Relaxed structures: amorphous SiO2/HfO2 with an oxide layer of 75% Ho and 25% Dy

Each slab has the added oxide between SiO2 below and HfO2 above. Learned potentials melted, quenched and relaxed it. DFT then relaxed only its middle, for up to 12 steps.

A slab (Dy2Hf24Ho6O108Si24), relaxed in r2SCAN:
164
Lattice="10.5 0 0 0 10.5 0 0 0 30" pbc="T T F"
O 2.996 5.014 5.469
O 5.246 6.572 5.81
O 5.366 3.873 5.87
Si 4.455 5.193 6.172
O 0.257 4.085 6.434
O 7.318 8.254 6.405
Si 1.819 4.564 6.537
O 7.016 1.911 6.609
O 10.146 8.079 6.759
Si 5.887 7.631 6.895
O 3.101 0.407 6.99
Si 5.922 2.995 7.13
O 2.465 3.141 7.058
O 4.772 8.794 7.148
O 1.563 6.036 7.2
Si 8.675 8.676 7.242
O 8.685 10.321 7.291
Si 8.118 1.306 7.643
Si 0.922 7.451 7.639
O 2.119 8.527 7.577
Si 3.167 1.871 7.738
Si 3.418 9.474 7.723
O 9.255 2.443 7.754
O 4.248 5.209 7.83
O 4.739 2.2 7.886
Si 10.026 3.853 7.887
O 6.521 4.073 8.221
O 9.201 5.213 8.288
O 6.17 6.789 8.268
Si 5.619 5.339 8.74
O 8.483 7.932 8.668
O 0.644 3.569 9.041
O 7.323 1.287 9.057
O 0.328 7.123 9.133
O 2.486 1.594 9.194
Si 9.276 6.598 9.186
O 3.622 9.763 9.326
Si 1.411 2.503 10.041
O 5.345 5.375 10.308
O 3.773 7.46 10.489
Si 7.22 1.183 10.652
O 9.045 6.131 10.682
Si 3.371 9.002 10.695
O 0.214 1.71 10.857
O 5.7 1.298 11.144
O 2.2 3.282 11.194
O 1.86 9.154 11.162
O 7.787 10.256 11.239
O 8.161 2.379 11.27
Si 4.354 6.212 11.324
O 3.144 5.306 11.85
O 4.339 9.645 11.857
Si 9.599 2.106 11.986
Ho 10.47 5.667 12.146
O 10.014 9.021 12.093
Si 4.772 0.716 12.342
Si 3.401 3.661 12.294
O 5.016 3.731 12.425
Si 8.749 9.884 12.491
O 3.475 1.663 12.569
O 5.272 6.744 12.554
Si 1.077 8.787 12.55
O 10.056 3.408 12.858
O 1.144 7.221 12.871
O 9.31 0.847 13.017
O 8.643 6.109 13.268
Ho 6.446 4.969 13.359
O 7.9 8.867 13.513
O 5.432 0.291 13.737
O 1.6 9.776 13.703
Dy 5.401 8.607 13.821
O 2.772 3.766 13.858
Si 8.303 7.365 14.209
Ho 2.28 1.15 14.422
O 7.717 3.665 14.559
O 6.811 6.981 14.773
Hf 9.685 3.47 14.997
O 5.197 4.429 15.244
Si 3.617 3.963 15.264
O 0.385 1.895 15.354
O 0.305 5.024 15.395
O 9.402 7.506 15.351
O 4.473 8.219 15.71
O 3.512 2.463 15.845
O 2.83 5.047 16.201
O 7.006 1.386 16.301
Hf 6.796 3.349 16.397
O 2.238 0.135 16.471
O 9.313 10.05 16.466
Si 1.306 5.472 16.598
O 8.88 3.399 16.844
Dy 6.041 6.978 16.893
O 1.261 7.093 16.891
Hf 0.315 0.804 17.083
Hf 9.712 8.168 17.154
Ho 2.98 8.563 17.196
O 7.645 8.389 17.442
Hf 7.493 10.486 17.532
O 7.028 5.117 17.56
Ho 3.599 1.52 17.785
O 5.452 2.855 17.909
O 5.307 10.249 17.926
O 0.835 4.652 17.959
O 4.335 7.111 18.227
O 1.349 1.994 18.332
O 0.608 9.51 18.253
O 9.109 1.138 18.387
Ho 8.867 4.646 18.616
O 9.671 6.747 18.661
O 3.438 3.059 19.439
O 3.161 10.399 19.387
Hf 1.566 3.578 19.611
O 7.257 10.46 19.643
O 7.643 3.077 19.755
Hf 5.502 3.273 19.82
O 2.257 7.974 19.837
Hf 5.184 10.112 19.906
O 2.321 5.441 20.032
Hf 0.617 6.676 20.069
Hf 3.934 6.678 20.106
Hf 1.324 9.918 20.091
Hf 8.556 1.355 20.239
O 10.416 4.734 20.502
O 0.097 1.193 20.617
O 5.189 5.093 20.554
O 5.31 1.464 20.661
O 5.118 8.291 20.654
O 10.495 8.491 20.714
O 3.777 3.131 22.291
O 9.028 3.129 22.283
O 3.79 6.641 22.287
O 9.041 6.641 22.278
O 3.776 10.152 22.292
O 9.027 10.152 22.282
O 1.058 3.136 22.488
O 6.306 3.136 22.487
O 1.068 6.639 22.478
O 6.316 6.64 22.475
O 1.057 10.143 22.488
O 6.305 10.142 22.487
Hf 5.189 1.39 22.778
Hf 10.441 1.388 22.771
Hf 5.201 4.889 22.769
Hf 10.454 4.887 22.765
Hf 5.201 8.39 22.771
Hf 10.453 8.389 22.763
Hf 2.533 3.135 23.878
Hf 7.784 3.136 23.871
Hf 2.539 6.638 23.872
Hf 7.79 6.639 23.863
Hf 2.531 10.14 23.879
Hf 7.784 10.141 23.87
O 3.835 4.888 24.242
O 9.085 4.888 24.233
O 3.835 8.391 24.243
O 9.086 8.392 24.232
O 1.383 1.388 24.301
O 3.827 1.391 24.26
O 6.636 1.39 24.3
O 9.078 1.39 24.251
O 1.394 4.892 24.296
O 6.645 4.893 24.291
O 1.393 8.386 24.294
O 6.647 8.387 24.293

A slab (Dy2Hf24Ho6O108Si24), relaxed in r2SCAN:
164
Lattice="10.5 0 0 0 10.5 0 0 0 29" pbc="T T F"
O 10.183 8.895 5.314
O 0.717 1.18 5.537
O 9.416 6.224 5.585
O 10.373 3.712 5.663
O 7.665 4.291 5.934
O 4.187 0.811 6.032
Si 0.645 10.102 6.009
O 5.076 3.48 6.077
Si 9.2 7.764 6.08
O 7.568 8.087 6.133
O 2.51 2.918 6.213
Si 9.216 4.729 6.238
O 2.205 9.547 6.165
Si 0.905 2.618 6.339
O 4.89 8.663 6.487
Si 3.995 2.358 6.606
O 5.842 6.102 6.644
Si 6.223 4.49 6.682
Si 3.746 9.859 6.705
Si 6.169 7.696 6.942
O 10.27 10.38 7.342
O 9.73 7.758 7.614
O 9.373 4.705 7.869
O 0.59 2.769 7.959
O 4.166 2.169 8.226
O 6.368 3.982 8.21
O 3.679 10.112 8.325
Si 9.988 9.17 8.356
O 6.127 0.39 8.507
O 6.428 7.874 8.566
Si 10.389 3.931 8.881
Si 4.596 0.791 8.988
O 1.174 5.06 8.967
O 0.977 9.071 8.976
O 8.571 9.499 9.033
O 3.834 6.422 9.346
Si 7.459 0.198 9.52
O 8.361 1.57 9.509
Si 5.392 7.076 9.696
Si 6.303 4.264 9.784
Si 2.371 5.708 9.858
O 6.379 5.837 10.031
O 9.939 3.474 10.308
O 4.937 3.647 10.293
O 4.123 0.84 10.53
Si 1.311 8.563 10.48
O 1.604 6.938 10.659
Si 8.657 2.569 10.753
O 7.453 3.682 10.781
O 2.62 4.542 10.942
O 5.414 7.968 11.008
O 2.695 9.167 11.045
O 7.093 10.408 11.046
O 0.013 8.699 11.435
Si 3.075 0.179 11.625
Si 3.975 3.938 11.554
Ho 8.193 8.572 11.753
O 1.654 0.829 11.967
O 8.957 2.179 12.257
O 4.58 5.233 12.386
O 4.017 2.722 12.534
O 8.899 6.593 12.501
Ho 0.53 6.938 12.871
O 4.04 10.283 12.898
Dy 4.643 8.114 12.986
O 0.39 4.824 13.125
Ho 8.519 4.555 13.319
O 6.654 9.029 13.35
Ho 0.083 1.018 13.4
Ho 5.502 1.405 13.461
O 9.107 9.771 13.487
O 2.744 7.129 13.721
O 6.424 3.753 13.809
Si 5.336 4.95 13.786
O 6.14 6.369 13.928
O 1.784 2.668 14.12
Si 7.705 9.795 14.345
Si 0.701 3.856 14.373
O 9.77 3.177 14.628
O 7.193 0.752 14.71
O 1.623 0.377 15.027
O 4.205 1.74 15.062
O 4.306 4.95 15.072
O 0.594 6.973 15.131
Si 2.569 1.649 15.214
O 8.587 6.086 15.348
Hf 2.733 6.399 15.538
O 1.364 4.644 15.637
O 7.796 8.728 15.594
O 4.745 7.891 15.729
Hf 6.638 7.026 15.78
Si 9.914 6.559 16.141
Dy 4.634 3.38 16.727
O 2.478 2.36 16.769
O 6.632 5.432 17.206
O 2.443 7.555 17.184
O 9.907 7.82 17.227
O 6.638 2.698 17.298
O 10.027 5.394 17.349
O 3.021 5.006 17.489
O 6.222 10.455 17.527
O 9.893 2.846 17.551
O 6.444 7.917 17.615
Hf 4.704 9.106 17.609
O 2.934 10.165 17.563
O 10.085 10.453 17.571
Hf 1.2 3.874 17.686
Hf 8.149 3.855 17.81
Ho 8.17 9.288 17.762
Hf 1.156 9.153 17.857
O 4.513 2.363 18.737
Hf 2.938 1.166 19.003
Hf 6.355 1.366 18.964
Hf 9.917 1.353 19.032
Hf 2.949 6.374 19.01
Hf 6.362 6.48 19.05
O 4.496 7.711 19.025
O 1.312 2.413 19.122
Hf 9.889 6.621 19.126
O 8.122 2.512 19.298
O 1.089 7.741 19.299
O 8.24 7.672 19.301
O 1.155 5.125 19.404
O 8.158 5.149 19.413
O 8.172 0.071 19.494
O 4.719 5.268 19.519
O 1.195 10.388 19.512
O 4.654 10.419 19.509
O 2.919 1.082 21.146
O 6.419 1.079 21.146
O 9.925 1.084 21.148
O 2.918 6.331 21.145
O 6.422 6.328 21.142
O 9.93 6.334 21.145
O 2.916 3.804 21.343
O 6.418 3.801 21.339
O 9.919 3.804 21.339
O 2.92 9.054 21.346
O 6.419 9.052 21.34
O 9.921 9.054 21.345
Hf 1.168 4.921 21.629
Hf 4.667 4.916 21.625
Hf 8.168 4.916 21.627
Hf 1.17 10.169 21.632
Hf 4.669 10.168 21.631
Hf 8.169 10.166 21.631
Hf 2.915 2.331 22.731
Hf 6.416 2.33 22.731
Hf 9.919 2.333 22.732
Hf 2.92 7.58 22.731
Hf 6.419 7.578 22.729
Hf 9.922 7.582 22.733
O 1.169 1.04 23.104
O 4.667 1.035 23.104
O 8.165 1.035 23.103
O 1.169 6.288 23.105
O 4.67 6.283 23.098
O 8.17 6.285 23.098
O 1.165 3.482 23.158
O 4.667 3.476 23.152
O 8.167 3.477 23.154
O 1.171 8.73 23.161
O 4.671 8.725 23.156
O 8.167 8.726 23.157

A slab (Dy2Hf24Ho6O108Si24), relaxed in r2SCAN:
164
Lattice="10.5 0 0 0 10.5 0 0 0 29" pbc="T T F"
O 1.71 0.561 5.136
O 2.025 3.406 5.263
O 2.77 6.049 5.526
O 9.518 6.581 5.515
O 8.828 3.955 5.574
O 4.935 7.755 5.639
O 2.35 8.626 5.643
O 10.242 9.147 5.609
Si 1.447 2 5.856
O 10.325 1.927 5.979
Si 1.227 9.735 5.979
O 7.623 1.511 6.084
Si 3.375 7.465 6.094
Si 2.111 4.739 6.239
O 7.717 8.217 6.19
Si 9.323 7.994 6.298
Si 8.882 2.516 6.351
Si 9.522 5.212 6.358
Si 6.15 8.318 6.61
O 0.576 4.932 6.738
O 5.924 9.937 6.702
Si 6.875 0.625 7.25
O 2.175 1.933 7.314
O 3.033 4.495 7.535
O 1.116 10.161 7.569
O 8.635 5.38 7.726
O 3.365 7.484 7.719
O 9.944 7.774 7.804
O 8.842 2.826 7.949
O 5.944 7.46 7.99
O 8.086 10.448 8.095
O 5.98 1.523 8.242
Si 1.67 0.915 8.466
Si 8.258 4.146 8.701
Si 4.543 7.228 8.809
O 6.67 3.954 8.924
O 0.136 1.334 8.97
Si 3.326 4.559 9.127
Si 9.307 0.394 9.209
Si 5.72 2.706 9.329
Si 9.909 7.911 9.418
O 4.186 3.205 9.453
O 4.347 5.787 9.467
O 10.001 9.511 9.691
O 2.584 0.604 9.779
O 4.55 8.489 9.789
O 9.119 4.258 10.015
O 0.576 6.943 9.97
O 2.01 4.741 10.053
O 8.609 7.539 10.323
O 8.446 1.11 10.396
O 6.106 2.249 10.862
Si 1.183 5.828 11.003
Si 5.202 8.792 11.224
O 6.79 9.128 11.224
Si 2.746 0.376 11.409
Si 9.718 3.65 11.37
Si 7.533 1.745 11.549
O 0.269 2.493 11.544
Si 8.175 8.3 11.704
O 4.072 9.906 11.748
O 0.035 5 11.898
O 2.109 6.595 12.025
O 8.291 3.115 12.127
O 4.889 7.515 12.133
O 1.534 9.92 12.051
O 2.95 1.67 12.307
O 9.41 9.212 12.358
O 7.071 0.762 12.701
O 7.744 7.228 12.792
Ho 2.926 8.11 13.089
Dy 4.688 3.094 13.165
O 6.039 4.876 13.217
Si 0.251 9.732 13.155
Ho 1.219 2.749 13.422
O 2.893 4.087 13.526
Hf 6.045 6.795 13.751
Si 6.515 0.043 14.118
O 0.1 0.573 14.056
O 0.94 8.636 14.175
O 5.832 9.071 14.22
O 5.299 1.127 14.41
Ho 7.991 4.292 14.434
O 9.831 3.02 14.463
O 4.078 7.143 14.688
O 7.88 0.029 14.969
O 4.795 3.626 15.33
O 7.091 6.191 15.345
Ho 3.327 5.158 15.435
Hf 9.13 1.478 15.537
O 7.403 2.571 15.514
O 1.379 4.628 15.876
O 9.088 4.894 16.206
Hf 5.411 2.018 16.275
Dy 0.582 9.01 16.436
Ho 4.656 8.511 16.512
O 9.849 0.144 16.94
O 5.646 0.039 16.954
Hf 8.039 6.263 17.179
O 3.617 2.051 17.349
Hf 0.172 4.288 17.329
O 3.55 6.432 17.316
O 9.498 7.773 17.265
O 2.631 9.11 17.258
O 6.354 7.53 17.45
O 9.969 2.435 17.555
O 6.463 2.333 17.987
O 7.157 5.017 18.496
O 9.997 5.686 18.531
O 1.903 4.18 18.69
Hf 6.258 0.421 18.839
Hf 9.956 0.86 18.859
O 0.388 9.437 18.956
O 7.626 9.549 19.048
Hf 3.061 2.57 19.114
Hf 3.157 5.801 19.057
Hf 10.043 7.556 19.242
O 4.889 9.415 19.231
O 4.437 4.177 19.306
Hf 6.33 3.612 19.449
Hf 6.397 7.965 19.365
Ho 2.6 9.315 19.434
O 1.421 1.318 19.651
O 1.568 7.081 19.715
O 8.226 1.496 19.767
O 8.191 7.04 19.836
O 4.828 1.629 19.875
O 4.72 6.819 19.886
O 3.017 2.917 21.461
O 6.517 2.925 21.466
O 10.011 2.921 21.455
O 3.026 8.166 21.456
O 6.532 8.173 21.46
O 10.016 8.167 21.451
O 3.024 0.39 21.648
O 10.019 0.394 21.645
O 6.522 0.394 21.655
O 3.022 5.638 21.657
O 6.521 5.645 21.663
O 10.021 5.639 21.653
Hf 1.27 1.506 21.934
Hf 4.772 1.509 21.947
Hf 8.27 1.513 21.94
Hf 1.271 6.752 21.938
Hf 4.772 6.757 21.945
Hf 8.274 6.76 21.942
Hf 3.018 4.168 23.049
Hf 10.017 4.169 23.044
Hf 3.023 9.42 23.039
Hf 6.527 9.422 23.045
Hf 10.022 9.421 23.035
Hf 6.519 4.175 23.053
O 1.262 2.872 23.41
O 4.765 2.875 23.422
O 8.27 2.879 23.418
O 1.271 8.124 23.404
O 4.777 8.125 23.415
O 8.282 8.129 23.417
O 1.273 0.066 23.459
O 4.772 0.066 23.469
O 8.275 0.072 23.467
O 1.269 5.315 23.472
O 4.766 5.318 23.477
O 8.271 5.323 23.474

A slab (Dy2Hf24Ho6O108Si24), relaxed in r2SCAN:
164
Lattice="10.5 0 0 0 10.5 0 0 0 29" pbc="T T F"
O 8.546 9.016 5.059
O 9.991 1.163 5.256
O 8.214 6.169 5.289
O 1.482 3.083 5.684
O 9.409 3.753 5.702
Si 7.879 7.685 5.822
Si 9.007 10.452 5.811
O 6.736 4.058 5.885
O 7.59 0.715 6.027
Si 10.462 2.546 6.045
O 2.165 5.665 5.968
O 6.249 7.796 5.978
Si 8.198 4.75 6.131
O 4.088 3.887 6.305
O 3.49 7.952 6.271
Si 2.477 4.132 6.452
O 5.176 10.099 6.494
Si 4.969 8.501 6.716
Si 5.566 3.624 6.933
Si 2.273 7.023 6.866
O 0.841 7.789 6.915
Si 6.334 0.602 7.046
O 9.816 9.944 7.136
O 5.664 2.043 7.246
O 8.616 7.689 7.26
O 10.492 2.224 7.628
Si 10.016 8.405 7.636
O 8.33 4.993 7.748
O 2.137 4.033 8.037
O 5.89 4.426 8.332
O 4.992 8.235 8.305
O 6.987 0.029 8.411
O 2.608 6.528 8.391
O 1.613 10.331 8.473
Si 0.8 1.187 8.715
Si 7.31 4.896 9.012
Si 1.822 5.219 9.114
O 10.204 8.331 9.221
Si 5.931 9.481 9.213
O 0.3 5.778 9.431
O 1.969 2.075 9.47
O 7.002 6.245 9.813
O 10.182 0.999 9.896
O 4.754 10.245 9.923
Ho 2.849 9.259 10.016
O 7.916 3.875 10.095
O 7.091 8.78 10.116
Si 10.496 7.159 10.289
O 2.217 4.48 10.53
Si 2.171 2.865 10.82
Si 7.503 7.392 10.786
O 9.084 7.218 11.19
O 1.278 7.483 11.158
Si 10.173 1.28 11.476
O 4.105 7.969 11.498
O 3.558 2.473 11.553
O 6.266 2.527 11.614
Si 7.734 3.215 11.552
O 8.865 2.143 11.805
O 1.043 2.217 11.876
O 2.294 9.903 11.934
O 6.776 7.505 12.247
Si 4.906 2.792 12.421
O 10.042 10.491 12.393
Si 5.235 8.023 12.598
O 7.936 4.295 12.753
O 4.915 4.403 12.756
Ho 2.167 8.023 13.091
O 5.389 9.478 13.335
Ho 2.646 0.843 13.42
Ho 8.797 9.163 13.387
O 4.628 1.817 13.667
O 4.625 6.917 13.682
Si 5.091 5.401 14.008
O 0.069 8.348 14.07
Si 7.633 4.216 14.353
O 7.543 0.285 14.467
O 6.674 5.589 14.499
Si 6.235 9.854 14.718
O 6.676 3.015 14.797
O 2.694 9.507 14.79
O 1.914 6.582 14.92
O 7.025 8.432 14.948
O 2.424 2.149 15.125
O 8.93 4.096 15.316
O 4.322 4.779 15.266
Dy 4.585 2.63 15.795
O 10.186 1.361 15.924
Hf 0.504 7.564 15.853
O 5.24 10.375 15.903
O 9.111 6.861 16.131
Dy 8.117 1.758 16.162
Hf 6.645 7.002 16.349
O 4.591 7.432 16.503
Hf 3.541 9.214 16.619
Hf 1.291 2.058 16.703
Ho 3.008 5.773 16.692
Hf 9.376 5.038 17.121
O 0.779 6.023 17.248
O 2.892 3.549 17.295
O 7.24 5.295 17.256
O 2.159 0.405 17.442
O 6.11 2.366 17.374
O 1.956 8.066 17.356
O 7.994 0.318 17.848
O 0.347 3.571 17.759
O 7.077 7.983 17.878
O 8.55 3.529 18.351
O 4.208 9.739 18.505
Ho 5.959 0.568 18.735
O 4.733 4.708 18.727
Hf 6.58 3.851 18.817
O 9.647 5.915 19.135
Hf 0.924 7.186 19.101
O 9.775 8.481 19.055
O 4.142 1.821 19.318
Hf 3.218 3.639 19.33
Hf 2.742 0.275 19.383
Hf 8.027 7.212 19.413
Hf 8.935 10.295 19.46
Hf 10.143 3.372 19.623
O 9.831 1.515 19.652
O 1.682 2.214 19.848
O 1.815 5.414 19.788
O 6.868 2.128 19.94
O 7.053 5.548 19.949
O 1.745 9.013 19.89
O 7.27 9.191 19.979
O 3.151 0.26 21.524
O 8.403 0.262 21.533
O 3.15 3.764 21.526
O 8.4 3.765 21.533
O 3.152 7.263 21.524
O 8.403 7.261 21.531
O 0.624 0.267 21.724
O 5.876 0.269 21.723
O 0.622 3.767 21.721
O 5.875 3.768 21.724
O 0.625 7.266 21.723
O 5.876 7.268 21.726
Hf 1.738 2.018 22.008
Hf 6.99 2.018 22.015
Hf 1.739 5.517 22.009
Hf 6.99 5.518 22.017
Hf 1.74 9.017 22.009
Hf 6.991 9.018 22.017
Hf 4.403 0.266 23.109
Hf 9.655 0.267 23.116
Hf 4.403 3.767 23.11
Hf 9.655 3.766 23.115
Hf 4.403 7.267 23.111
Hf 9.655 7.266 23.115
O 0.301 2.018 23.537
O 3.108 2.015 23.479
O 5.549 2.017 23.537
O 8.36 2.018 23.488
O 0.303 5.516 23.535
O 3.11 5.518 23.48
O 5.55 5.517 23.538
O 8.361 5.519 23.491
O 0.302 9.018 23.536
O 3.11 9.015 23.482
O 5.55 9.019 23.537
O 8.361 9.014 23.49

A slab (Dy2Hf24Ho6O108Si24), relaxed in r2SCAN:
164
Lattice="10.5 0 0 0 10.5 0 0 0 29" pbc="T T F"
O 1.194 2.421 5.048
O 9.444 0.815 5.407
O 1.853 4.984 5.43
O 3.773 2.955 5.473
O 1.628 7.661 5.525
O 5.391 8.342 5.681
O 7.312 9.922 5.706
O 5.031 0.62 5.821
Si 2.246 3.444 5.765
O 3.962 6.274 5.751
O 1.341 10.381 5.826
Si 0.433 1.247 5.869
O 9.752 8.802 5.996
Si 2.404 6.354 6.12
O 6.418 5.698 6.252
Si 0.856 8.887 6.264
Si 5.823 9.786 6.295
Si 8.786 10.09 6.259
Si 4.861 2.137 6.38
O 6.269 3.005 6.392
Si 5.295 6.881 6.395
Si 6.443 4.4 7.244
O 0.125 1.775 7.373
O 2.088 3.343 7.364
O 2.34 6.485 7.749
O 4.353 1.982 7.931
O 1.108 8.76 7.861
O 5.719 9.681 7.924
O 8.699 10.322 7.874
O 5.27 7.155 7.997
O 5.158 4.375 8.24
O 7.704 4.504 8.275
Si 0.986 2.712 8.353
Si 1.553 7.498 8.763
Si 5.941 8.342 8.852
Si 4.797 3.042 9.042
O 0.121 3.906 9
O 0.149 6.685 8.973
O 7.586 8.278 9.088
Si 8.384 9.695 9.364
O 6.183 2.416 9.502
O 1.605 1.861 9.581
Si 0.06 5.304 9.8
Si 7.866 4.336 9.916
O 7.391 0.274 10.088
O 2.192 7.84 10.177
O 3.779 3.222 10.265
O 9.062 5.345 10.403
O 5.43 8.296 10.369
O 8.376 2.853 10.48
Si 7.154 1.803 10.602
Si 2.769 1.94 10.709
O 6.595 4.896 10.713
O 9.387 9.368 10.655
O 3.728 0.669 10.785
O 1.333 5.405 10.82
Si 1.993 6.788 11.414
Ho 6.832 6.828 11.582
Ho 5.317 10.085 11.715
O 6.371 1.641 11.994
O 3.476 6.613 11.959
O 2.376 2.47 12.177
Si 8.876 8.97 12.198
O 7.273 9.057 12.31
O 9.018 7.31 12.426
O 1.049 7.321 12.588
Dy 4.643 2.84 12.878
O 10.319 5 13.18
O 5.676 6.236 13.204
O 4.28 8.897 13.232
Si 10.27 6.57 13.328
Si 4.085 6.137 13.373
O 3.465 4.621 13.534
O 9.601 9.68 13.482
O 1.724 10.035 13.454
O 4.115 0.854 13.614
Dy 1.161 3.437 13.725
Si 3.258 9.964 13.909
O 0.147 1.6 14.076
Si 0.355 0.051 14.222
O 10.164 7.051 14.836
O 3.788 6.692 14.875
O 5.061 3.041 15.005
Ho 5.288 8.312 15.371
O 3.411 9.777 15.503
O 2.009 3.491 15.779
Ho 3.88 4.681 15.817
O 0.29 10.024 15.771
Ho 4.508 1.168 15.879
O 7.097 7.214 15.903
Ho 9.088 8.443 15.859
O 6.205 10.255 16.049
O 2.789 1.352 17.41
O 5.36 4.949 17.576
O 2.736 5.247 17.621
O 5.137 8.138 17.573
O 10.386 8.236 17.608
O 0.256 1.641 17.704
O 7.919 1.647 17.692
O 0.213 5.03 17.724
O 7.895 4.955 17.694
O 2.43 8.485 17.73
Hf 1.417 10.299 17.735
O 5.397 1.693 17.816
Hf 1.445 3.319 17.755
O 7.822 8.715 17.771
Hf 6.767 6.748 17.855
Hf 6.778 10.466 18.015
Hf 1.408 6.773 18.122
Hf 6.78 3.333 18.166
Hf 3.956 1.498 19.242
Hf 9.392 1.595 19.212
O 2.932 3.27 19.192
Hf 9.33 5.028 19.219
Hf 4.09 5.094 19.238
Hf 3.971 8.498 19.187
Hf 9.251 8.582 19.274
O 8.199 6.801 19.36
O 2.886 10.296 19.359
O 0.252 10.224 19.485
O 8.231 10.397 19.529
O 8.189 3.296 19.589
O 5.463 6.711 19.649
O 2.882 6.783 19.573
O 5.432 10.225 19.565
O 0.218 3.311 19.663
O 5.461 3.388 19.717
O 0.199 6.784 19.725
O 4.326 1.538 21.339
O 9.576 1.54 21.337
O 4.325 5.041 21.338
O 9.575 5.042 21.336
O 4.325 8.539 21.337
O 9.575 8.542 21.336
O 1.604 1.532 21.534
O 6.853 1.534 21.534
O 1.603 5.031 21.533
O 6.854 5.032 21.535
O 1.603 8.533 21.533
O 6.853 8.533 21.533
Hf 0.491 3.283 21.822
Hf 5.741 3.284 21.823
Hf 0.491 6.783 21.82
Hf 5.741 6.783 21.822
Hf 0.49 10.283 21.822
Hf 5.74 10.282 21.821
Hf 3.076 1.532 22.924
Hf 8.327 1.533 22.923
Hf 3.076 5.032 22.923
Hf 8.327 5.033 22.922
Hf 3.077 8.531 22.921
Hf 8.327 8.533 22.922
O 1.931 3.281 23.348
O 4.371 3.287 23.294
O 9.622 3.288 23.292
O 1.931 6.781 23.346
O 4.372 6.787 23.295
O 7.182 6.782 23.347
O 9.622 6.788 23.292
O 1.931 10.282 23.348
O 4.372 10.284 23.294
O 7.181 10.283 23.346
O 9.622 10.287 23.295
O 7.181 3.283 23.35

A slab (Dy2Hf24Ho6O108Si24), relaxed in r2SCAN:
164
Lattice="10.5 0 0 0 10.5 0 0 0 29" pbc="T T F"
O 4.05 3.231 5.315
O 6.595 4.036 5.388
O 1.349 4.02 5.567
O 7.47 6.649 5.578
O 6.12 1.372 5.724
O 5.039 7.69 5.733
O 3.249 5.728 5.798
Si 5.555 2.891 5.9
O 6.96 9.418 5.935
Si 2.902 4.169 6.048
O 9.084 4.483 5.986
Si 7.578 5.099 6.152
Si 6.583 7.89 6.214
O 8.576 0.774 6.406
Si 0.034 3.964 6.552
Si 3.808 7.034 6.562
Si 7.029 0.372 6.661
O 2.605 8.134 6.671
O 0.008 2.388 6.94
O 0.534 10.145 6.904
Si 9.966 0.881 7.216
O 5.448 2.96 7.506
O 2.979 3.756 7.639
Si 1.488 8.949 7.557
O 0.316 5.029 7.743
O 6.995 5.216 7.687
O 6.71 7.757 7.839
O 4.504 6.445 7.936
O 0.514 7.755 8.113
O 6.599 0.377 8.285
Si 6.077 6.374 8.405
Si 4.164 3.02 8.463
O 2.411 9.719 8.643
O 9.461 0.794 8.746
Si 0.559 6.25 8.754
O 3.743 1.508 8.871
O 1.967 5.838 9.424
Si 2.668 0.526 9.627
O 1.32 1.478 9.696
O 4.187 4.12 9.743
O 8.066 9.167 9.683
O 9.829 6.181 9.773
Si 6.855 10.196 9.761
O 6.337 6.122 9.991
Si 10.342 0.969 10.118
Si 3.189 5.306 10.377
O 5.648 9.464 10.518
O 7.215 1.093 10.671
O 7.62 3.873 10.71
Ho 9.439 8.253 10.84
O 9.61 2.296 10.922
O 3.811 6.61 11.037
O 10.411 10.14 10.968
O 3.054 10.439 11.036
Si 7.976 2.349 11.236
Si 6.943 5.29 11.244
Ho 10.06 4.841 11.393
O 2.318 4.441 11.553
Ho 4.075 8.699 11.665
O 8.26 6.102 11.854
O 0.597 6.662 11.915
O 6.012 5.226 12.562
O 8.349 8.887 12.632
O 7.785 2.577 12.842
Si 2.43 4.38 13.17
Si 1.238 6.978 13.328
O 2.095 8.384 13.337
O 0.847 3.973 13.529
Dy 6.935 7.313 13.485
O 4.976 8.148 13.716
O 3.551 3.483 13.849
O 2.467 5.937 13.79
O 2.589 0.379 13.895
O 10.499 9.929 13.941
Si 8.926 9.572 13.978
Si 1.57 9.719 14.221
O 8.221 0.481 14.342
Si 8.13 2.071 14.354
O 0.06 7.034 14.379
Ho 5.555 4.2 14.563
O 9.429 2.883 14.839
Si 0.322 3.643 15.083
O 7.401 5.929 15.124
O 8.403 8.474 15.057
O 6.92 2.541 15.296
Ho 3.687 7.508 15.377
Dy 3.341 1.537 15.523
O 1.335 2.574 15.759
O 4.899 5.774 15.804
Hf 9.201 6.705 15.821
O 1.775 9.21 15.754
O 0.184 5.001 15.96
O 4.69 3.021 16.331
O 4.973 0.436 17.064
O 4.956 8.03 17.067
Hf 6.364 6.1 17.244
Hf 6.209 2.187 17.35
O 10.349 7.579 17.31
O 2.433 0.71 17.427
O 8.545 5.639 17.41
O 2.377 7.332 17.437
O 7.512 7.84 17.439
O 7.536 0.531 17.45
O 2.267 4.164 17.654
Hf 1.022 9.402 17.74
O 10.425 0.728 17.797
O 6.631 4.123 17.844
Hf 6.238 9.432 17.806
Hf 1.189 2.403 17.857
Hf 1.062 5.759 17.973
O 10.169 3.501 18.314
O 4.939 6.058 18.747
Hf 8.811 0.486 19.026
Hf 3.733 0.609 19.017
O 4.994 2.164 19.028
Ho 3.957 4.13 19.002
Hf 8.491 4.304 19.002
Hf 8.909 7.485 19.006
Hf 3.696 7.594 18.976
O 10.018 9.233 19.148
O 2.277 9.359 19.335
O 4.845 9.384 19.273
O 7.827 2.33 19.403
O 10.149 5.914 19.385
O 2.329 2.24 19.522
O 2.394 5.963 19.544
O 7.515 9.411 19.488
O 7.463 6.03 19.579
O 8.729 7.636 21.146
O 3.485 0.64 21.157
O 8.733 0.641 21.151
O 3.482 4.136 21.158
O 8.731 4.138 21.153
O 3.48 7.635 21.151
O 6.202 0.636 21.348
O 0.948 7.638 21.341
O 6.2 7.636 21.34
O 0.955 0.64 21.351
O 0.952 4.138 21.352
O 6.201 4.135 21.35
Hf 2.069 2.389 21.642
Hf 7.317 2.386 21.635
Hf 2.066 5.889 21.636
Hf 7.316 5.887 21.629
Hf 2.066 9.386 21.633
Hf 7.316 9.386 21.628
Hf 4.73 0.634 22.742
Hf 9.979 0.636 22.738
Hf 4.729 4.135 22.743
Hf 9.977 4.137 22.741
Hf 4.729 7.634 22.736
Hf 9.977 7.637 22.733
O 3.431 2.39 23.122
O 8.68 2.389 23.113
O 3.43 5.89 23.113
O 8.678 5.892 23.109
O 3.432 9.385 23.108
O 8.681 9.388 23.103
O 0.623 2.388 23.165
O 5.874 2.384 23.162
O 0.621 5.89 23.159
O 5.874 5.888 23.157
O 0.623 9.384 23.158
O 5.875 9.383 23.158
